Relaxed structures from a DFT study of interstitial H near the interface of pseudomorphic Si0.5Ge0.5 on Si(001)

They can include metastable forms and reference structures, such as a clean host or a free molecule. Learned potentials proposed many of the starting structures, and made any amorphous part.

A periodic cell (Ge120HSi360, charge +1), relaxed in HSE06:
481
Lattice="12.174 12.174 0 -12.174 12.174 0 0 0 33.1968" pbc="T T T"
Si -0.584 1.819 0.675
Ge -1.831 5.472 0.667
Ge 1.832 6.67 0.717
Si -6.712 7.969 0.689
Si 5.462 7.969 0.688
Ge -3.06 9.164 0.703
Ge 9.114 9.165 0.703
Ge 0.626 10.311 0.701
Si -7.908 11.574 0.728
Si 4.266 11.574 0.727
Ge -4.268 12.771 0.692
Ge 7.906 12.772 0.691
Si -0.584 13.993 0.675
Si -9.131 15.196 0.733
Si 3.043 15.196 0.733
Si -5.504 16.441 0.671
Si 6.67 16.441 0.671
Ge -1.831 17.647 0.668
Ge 1.832 18.844 0.717
Ge 0.626 22.485 0.701
Ge -1.178 3.629 2.098
Si 2.413 4.815 2.11
Ge -6.102 6.113 2.051
Ge 6.072 6.113 2.05
Ge -2.388 7.319 2.13
Si 1.228 8.497 2.123
Si -7.281 9.766 2.095
Si 4.893 9.767 2.095
Si -3.697 10.964 2.126
Si 8.477 10.965 2.125
Ge -12.149 12.196 2.111
Ge 0.025 12.196 2.111
Si -8.522 13.383 2.111
Si 3.651 13.382 2.111
Ge -4.927 14.629 2.108
Ge 7.246 14.629 2.108
Ge -1.177 15.803 2.098
Si 2.412 16.989 2.111
Ge -2.388 19.494 2.129
Si 1.228 20.671 2.124
Si 0.627 4.259 3.518
Ge 4.228 5.477 3.497
Ge -4.277 6.732 3.525
Si -0.536 7.88 3.517
Ge -9.117 9.152 3.507
Ge 3.056 9.153 3.507
Si -5.494 10.366 3.509
Si 6.68 10.368 3.508
Ge -1.857 11.558 3.507
Ge 10.316 11.559 3.507
Si -10.31 12.791 3.513
Si 1.864 12.791 3.514
Si -6.732 13.966 3.516
Si 5.441 13.965 3.517
Ge -3.048 15.218 3.519
Ge 9.125 15.218 3.52
Si 0.626 16.433 3.519
Ge 4.228 17.65 3.498
Ge -4.277 18.908 3.524
Si -0.537 20.054 3.518
Ge 1.223 2.43 4.941
Si 0.026 6.066 4.882
Si 3.647 7.308 4.896
Si -4.889 8.567 4.892
Si 7.285 8.57 4.89
Ge -1.179 9.702 4.903
Si -9.706 11.009 4.901
Si 2.467 11.009 4.902
Si -6.094 12.174 4.896
Si 6.079 12.174 4.897
Ge 1.223 14.603 4.942
Ge -7.313 15.795 4.94
Ge 4.86 15.794 4.941
Si 0.025 18.24 4.884
Si 3.647 19.481 4.897
Ge -1.181 21.877 4.903
Ge -3.68 4.876 4.963
Ge -2.45 13.389 4.989
Ge 9.722 13.388 4.99
Ge -3.678 17.05 4.961
Ge -1.777 5.478 6.341
Ge 1.844 6.663 6.308
Ge -6.7 7.904 6.285
Ge 5.474 7.91 6.283
Ge -3.052 9.091 6.317
Ge 0.646 10.425 6.332
Si -7.907 11.601 6.272
Si 4.266 11.602 6.274
Si -4.327 12.794 6.323
Si 7.844 12.794 6.325
Si -5.489 16.396 6.35
Ge -1.779 17.653 6.344
Ge 1.844 18.836 6.309
Ge -3.053 21.267 6.318
Ge 0.645 22.599 6.33
Si -0.599 1.818 6.373
Si 3.036 3.06 6.362
Si -0.598 13.991 6.373
Si 3.036 15.232 6.364
Si 6.684 16.393 6.352
Si -1.181 3.628 7.72
Si 2.465 4.854 7.743
Si -2.45 7.279 7.75
Ge 1.204 8.527 7.732
Ge -7.32 9.782 7.692
Ge 4.852 9.782 7.696
Ge -3.619 10.992 7.714
Ge 8.549 10.991 7.717
Ge -8.515 13.394 7.738
Ge 3.657 13.392 7.742
Si -4.911 14.592 7.709
Si 7.259 14.59 7.714
Si -1.18 15.802 7.721
Si 2.464 17.026 7.744
Ge -6.088 18.234 7.743
Ge 6.082 18.226 7.749
Ge 1.203 20.701 7.73
Si 0.008 0.043 7.781
Si 0.009 12.218 7.783
Si -2.454 19.455 7.752
Si 4.249 5.455 9.138
Si -4.245 6.69 9.112
Ge -5.469 10.371 9.14
Ge 6.7 10.374 9.147
Si -1.79 11.55 9.136
Si 10.381 11.552 9.134
Si -6.687 14.046 9.137
Si 5.484 14.043 9.144
Ge -3.044 15.191 9.071
Ge 9.129 15.191 9.072
Si 4.246 17.616 9.148
Si -4.251 18.872 9.118
Ge 0.63 4.242 9.152
Ge -0.646 7.905 9.177
Ge -9.137 9.154 9.17
Ge 3.035 9.157 9.176
Si -10.354 12.801 9.153
Si 1.82 12.799 9.159
Ge 0.631 16.413 9.154
Ge -0.647 20.079 9.175
Ge -3.657 4.87 10.513
Ge -4.844 8.498 10.546
Si -1.256 9.757 10.547
Si -9.768 11.005 10.522
Si 2.403 11.004 10.532
Ge -2.432 13.359 10.545
Ge 9.737 13.357 10.546
Si -7.329 15.831 10.515
Si 4.833 15.817 10.534
Ge -3.655 17.048 10.509
Si -1.265 21.929 10.544
Si 1.269 2.42 10.566
Si 0.039 6.079 10.559
Ge 3.661 7.267 10.578
Ge 7.314 8.501 10.56
Ge -6.054 12.244 10.563
Ge 6.109 12.241 10.574
Si 1.269 14.592 10.571
Si 0.037 18.252 10.556
Ge 3.662 19.44 10.575
Si 3.062 3.081 11.928
Ge -1.8 5.494 11.941
Si -6.662 7.87 11.943
Ge 0.587 10.369 11.932
Ge -7.952 11.613 11.931
Ge 4.214 11.609 11.948
Ge -5.503 16.401 11.947
Ge -1.799 17.668 11.941
Ge 0.586 22.544 11.916
Ge -0.571 1.811 11.966
Si 1.822 6.64 11.965
Si 5.492 7.887 11.966
Si -3.043 9.187 11.952
Si 9.124 9.19 11.955
Si -4.232 12.797 12.006
Si 7.936 12.798 12.008
Ge -0.567 13.981 11.967
Si 3.054 15.225 11.958
Ge 6.668 16.394 11.951
Si 1.824 18.805 11.962
Ge 1.219 8.488 13.336
Ge -7.243 9.729 13.297
Ge 4.886 9.731 13.336
Si -3.601 10.985 13.349
Si -8.489 13.474 13.304
Ge 1.197 20.66 13.319
Ge -1.216 3.657 13.409
Si 2.437 4.852 13.362
Ge 6.058 6.079 13.408
Ge -2.479 7.344 13.36
Si 8.559 10.984 13.354
Si -0.012 12.155 13.385
Si 3.648 13.437 13.353
Si -4.828 14.605 13.369
Si 7.333 14.598 13.377
Ge -1.211 15.831 13.405
Si 2.436 17.022 13.363
Ge 6.061 18.251 13.411
Ge -2.487 19.518 13.358
Si -0.022 24.319 13.374
Ge 1.83 12.791 14.744
Ge -10.339 12.877 14.666
Ge 3.105 21.173 14.72
Si 0.637 4.276 14.76
Si 4.213 5.456 14.793
Si -4.262 6.663 14.788
Ge -0.63 7.95 14.802
Ge 3.063 9.078 14.793
Ge -5.421 10.377 14.766
Ge 6.732 10.383 14.77
Si -1.81 11.559 14.757
Si 10.349 11.572 14.76
Ge -6.679 14.022 14.771
Ge 5.482 14.007 14.777
Si -3.068 15.242 14.778
Si 9.097 15.244 14.777
Si 0.641 16.444 14.759
Si 4.216 17.62 14.794
Si -4.268 18.837 14.791
Ge -0.634 20.108 14.806
Ge -9.361 11.061 15.923
Ge 1.222 2.476 16.21
Si -3.66 4.866 16.169
Ge 0.008 6.07 16.196
Si 3.645 7.248 16.198
Ge -4.849 8.493 16.192
Ge 7.285 8.486 16.19
Si -1.228 9.788 16.19
Ge 2.441 10.951 16.203
Si -6.038 12.197 16.183
Si 6.078 12.179 16.198
Ge -2.431 13.399 16.156
Ge 9.709 13.398 16.163
Ge 1.226 14.641 16.196
Si 4.867 15.844 16.181
Si -7.305 15.853 16.176
Si -3.661 17.038 16.167
Ge 0.004 18.231 16.197
Si 3.665 19.409 16.213
Si -1.311 21.936 16.171
H -10.722 10.803 16.863
Si -5.482 16.447 17.541
Si 6.692 16.444 17.539
Si -0.635 1.834 17.576
Si -1.856 5.458 17.562
Si 1.841 6.697 17.588
Si -6.706 7.887 17.57
Si 5.436 7.888 17.575
Si -3.014 9.143 17.576
Si 9.105 9.127 17.59
Si 0.58 10.355 17.576
Si -7.797 11.598 17.618
Si 4.285 11.57 17.582
Si -4.254 12.787 17.574
Si 7.878 12.777 17.573
Si -0.611 14.009 17.582
Si -9.089 15.242 17.576
Si 3.082 15.23 17.577
Si -1.86 17.626 17.566
Si 1.842 18.858 17.581
Si 0.307 22.445 17.774
Si -1.235 3.653 18.939
Si 2.442 4.873 18.944
Si -2.427 7.3 18.921
Si 1.208 8.527 18.927
Si -7.298 9.714 18.933
Si 4.859 9.73 18.929
Si -3.655 10.956 18.93
Si 8.496 10.959 18.937
Si -0.007 12.181 18.934
Si -8.519 13.411 18.935
Si 3.661 13.395 18.933
Si -4.879 14.62 18.914
Si 7.291 14.618 18.917
Si -1.234 15.822 18.939
Si 2.446 17.038 18.945
Si 6.09 18.25 18.931
Si -6.091 18.253 18.929
Si -2.438 19.465 18.925
Si 12.114 12.224 19
Si 1.213 20.648 18.975
Si 0.604 4.26 20.286
Si 4.265 5.477 20.302
Si -4.257 6.699 20.282
Si -0.608 7.904 20.289
Si -9.132 9.145 20.3
Si 3.032 9.137 20.29
Si -5.475 10.34 20.294
Si 6.679 10.337 20.297
Si -1.832 11.569 20.293
Si 10.294 11.573 20.333
Si -10.346 12.783 20.296
Si 1.826 12.786 20.285
Si -6.691 14.007 20.296
Si 5.478 14.007 20.294
Si -3.059 15.215 20.293
Si 9.112 15.217 20.291
Si 0.603 16.432 20.287
Si 4.267 17.651 20.3
Si -4.267 18.868 20.288
Si -0.632 20.061 20.316
Si 1.21 2.438 21.65
Si -3.657 4.874 21.648
Si 3.648 7.309 21.648
Si -1.222 9.736 21.643
Si 2.428 10.961 21.649
Si -6.089 12.172 21.646
Si 6.078 12.174 21.648
Si 1.213 14.607 21.647
Si 3.652 19.48 21.65
Si 0 6.083 21.651
Si -4.868 8.516 21.652
Si 7.3 8.517 21.653
Si -9.745 10.962 21.661
Si -2.445 13.391 21.652
Si 9.708 13.406 21.676
Si -7.306 15.827 21.66
Si 4.869 15.827 21.659
Si -3.66 17.043 21.65
Si -0.004 18.243 21.667
Si -1.23 21.908 21.658
Si -0.617 1.827 23.011
Si 3.038 3.044 23.01
Si -1.829 5.477 23.007
Si 1.825 6.696 23.008
Si -6.697 7.915 23.009
Si 5.472 7.913 23.01
Si -3.043 9.128 23.009
Si 9.12 9.124 23.018
Si 0.601 10.349 23.005
Si -7.913 11.569 23.01
Si 4.253 11.568 23.008
Si -4.266 12.778 23.011
Si 7.891 12.782 23.025
Si -0.615 14 23.006
Si 3.037 15.219 23.008
Si -5.48 16.435 23.015
Si 6.695 16.438 23.013
Si -1.836 17.644 23.017
Si 1.825 18.871 23.011
Si 0.598 22.522 23.012
Si -1.221 3.654 24.37
Si 2.431 4.871 24.368
Si -6.091 6.089 24.37
Si 6.082 6.088 24.37
Si -2.436 7.302 24.367
Si 1.212 8.523 24.364
Si -7.307 9.74 24.365
Si 4.865 9.741 24.364
Si -3.656 10.953 24.368
Si 8.514 10.954 24.373
Si -0.008 12.174 24.365
Si 12.165 12.176 24.369
Si -8.527 13.394 24.367
Si 3.646 13.394 24.366
Si -4.872 14.606 24.369
Si 7.295 14.613 24.376
Si -1.222 15.821 24.372
Si 2.432 17.044 24.368
Si -2.439 19.473 24.373
Si 1.212 20.696 24.368
Si 0.605 4.266 25.727
Si 4.257 5.476 25.727
Si -4.262 6.694 25.727
Si -0.612 7.915 25.727
Si -9.134 9.132 25.722
Si 3.039 9.132 25.72
Si -5.482 10.345 25.725
Si 6.688 10.344 25.728
Si -1.832 11.565 25.727
Si 10.34 11.565 25.73
Si -10.353 12.786 25.724
Si 1.819 12.786 25.722
Si -6.699 14 25.725
Si 5.469 14.002 25.728
Si -3.047 15.212 25.73
Si 9.128 15.215 25.729
Si 0.604 16.439 25.726
Si 4.258 17.651 25.727
Si -4.265 18.866 25.731
Si -0.614 20.088 25.73
Si 1.215 2.44 27.083
Si -3.655 4.866 27.087
Si -0.004 6.091 27.087
Si 3.645 7.304 27.078
Si -4.873 8.519 27.084
Si 7.299 8.519 27.085
Si -1.222 9.74 27.086
Si -9.742 10.96 27.078
Si 2.431 10.96 27.076
Si -6.091 12.172 27.081
Si 6.081 12.174 27.081
Si -2.438 13.388 27.09
Si 9.736 13.391 27.09
Si 1.215 14.613 27.082
Si -7.305 15.824 27.084
Si 4.866 15.826 27.087
Si -3.656 17.038 27.088
Si -0.004 18.263 27.088
Si 3.646 19.478 27.079
Si -1.223 21.914 27.088
Si -0.607 1.828 28.443
Si 3.043 3.046 28.442
Si -1.829 5.477 28.445
Si 1.824 6.701 28.444
Si -6.702 7.906 28.435
Si 5.471 7.905 28.436
Si -3.051 9.132 28.445
Si 9.122 9.132 28.446
Si 0.609 10.353 28.437
Si -7.918 11.566 28.437
Si 4.255 11.566 28.437
Si -4.269 12.781 28.443
Si 7.905 12.782 28.442
Si -0.607 14.001 28.443
Si 3.041 15.221 28.443
Si -5.481 16.428 28.447
Si 6.694 16.429 28.446
Si -1.83 17.65 28.445
Si 1.824 18.875 28.444
Si 0.609 22.527 28.438
Si -1.215 3.651 29.803
Si 2.438 4.875 29.8
Si 6.077 6.081 29.798
Si -2.446 7.303 29.8
Si 1.217 8.533 29.798
Si -7.308 9.734 29.786
Si 4.865 9.734 29.786
Si -3.658 10.96 29.804
Si 8.516 10.961 29.803
Si -12.163 12.178 29.8
Si 0.011 12.178 29.8
Si -8.525 13.392 29.797
Si 3.648 13.392 29.798
Si -4.877 14.601 29.808
Si 7.297 14.602 29.808
Si -1.216 15.824 29.803
Si 2.437 17.049 29.801
Si 6.078 18.255 29.798
Si -2.446 19.476 29.8
Si 1.217 20.706 29.798
Si -0.615 7.919 31.144
Si -1.82 11.574 31.147
Si 10.354 11.574 31.147
Si -0.615 20.093 31.145
Si 0.619 4.254 31.156
Si 4.258 5.479 31.171
Si -4.278 6.695 31.158
Si -9.126 9.134 31.156
Si 3.048 9.134 31.156
Si -5.493 10.348 31.151
Si 6.681 10.348 31.151
Si -10.338 12.78 31.171
Si 1.836 12.78 31.171
Si -6.711 14.001 31.167
Si 5.463 14.002 31.166
Si -3.044 15.21 31.157
Si 9.13 15.21 31.156
Si 0.619 16.428 31.157
Si 4.259 17.654 31.171
Si -4.278 18.869 31.158
Si 1.237 2.435 32.53
Si -3.691 4.854 32.501
Si 0.005 6.092 32.483
Si 3.668 7.32 32.519
Si -4.898 8.523 32.51
Si 7.276 8.524 32.509
Si -1.22 9.747 32.494
Si -9.7 10.958 32.527
Si 2.474 10.958 32.527
Si -6.12 12.164 32.512
Si 6.053 12.164 32.512
Si -2.407 13.395 32.517
Si 9.767 13.395 32.516
Si 1.237 14.609 32.531
Si -7.33 15.821 32.536
Si 4.843 15.821 32.536
Si -3.691 17.028 32.501
Si 0.005 18.266 32.483
Si 3.668 19.493 32.52
Si -1.22 21.921 32.494
